Relaxed point defects in La3AsS3 (R3c)

Each is one defect in a periodic cell, named by the atoms that it adds and removes. Nearby atoms may have rearranged, and its site needn't be the most stable one. Unless it was free, the lattice is the bulk crystal's, which may come from another functional.

One S vacancy (As10La30S29), relaxed in r2SCAN:
69
Lattice="-12.5225 0 0 6.2613 10.8448 0 -12.5225 -7.2299 -12.8544" pbc="T T T"
La -11.739 -2.26 -12.19
La -14.853 0.451 -12.213
La -10.97 1.805 -12.215
S -16.555 -5.966 -11.957
S -17.86 -0.491 -11.956
S -21.941 -4.378 -11.931
As -6.269 3.625 -11.664
La -16.445 -3.13 -10.985
La -19.559 -5.851 -10.913
La -20.312 -1.829 -10.901
S -8.502 1.268 -10.656
S -15.626 2.852 -10.662
S -13.548 -4.135 -10.555
As -12.516 0.011 -10.38
La -10.989 -5.413 -9.627
La -5.474 1.379 -9.647
La -8.615 4.038 -9.649
S -10.279 -2.353 -9.382
S -15.682 -0.776 -9.37
S -11.605 3.12 -9.373
As -18.65 -3.655 -9.055
La -13.285 -2.198 -8.356
La -14.079 1.813 -8.355
La -10.177 0.452 -8.347
S -7.203 -0.5 -8.105
S -14.761 4.879 -8.096
As -6.271 3.618 -7.814
La -8.582 -3.181 -7.077
La -17.262 -1.74 -7.057
La -11.739 4.947 -7.044
S -4.027 1.273 -6.807
S -9.423 2.887 -6.81
S -5.34 6.731 -6.814
As -12.523 0.009 -6.509
La -7.069 1.382 -5.783
La -3.92 4.055 -5.782
La -7.813 5.398 -5.776
S -14.795 -2.448 -5.621
S -9.361 -0.768 -5.52
S -13.445 3.115 -5.516
As 0.007 7.235 -5.239
La -11.733 -2.252 -4.508
La -14.864 0.413 -4.502
La -10.969 1.809 -4.5
S -5.337 -0.487 -4.234
S -10.288 4.874 -4.227
S -3.155 6.466 -4.239
As -6.269 3.626 -3.956
La -0.785 4.982 -3.206
La -10.184 7.666 -3.229
La -1.548 9.033 -3.217
S -3.103 2.842 -2.962
S -7.19 6.742 -2.954
S -8.499 1.26 -2.947
As -12.526 -0.001 -2.67
La -5.475 1.371 -1.927
La -8.614 4.059 -1.917
La -4.712 5.429 -1.936
S -3.162 -0.768 -1.671
S -11.6 3.114 -1.651
S -4.018 8.489 -1.668
As 0.011 7.226 -1.379
La -10.185 0.442 -0.636
La -1.559 1.805 -0.643
La -7.055 8.598 -0.644
S -2.214 4.87 -0.4
S 3.16 6.457 -0.351
S -0.923 10.348 -0.372
As -6.269 3.623 -0.106
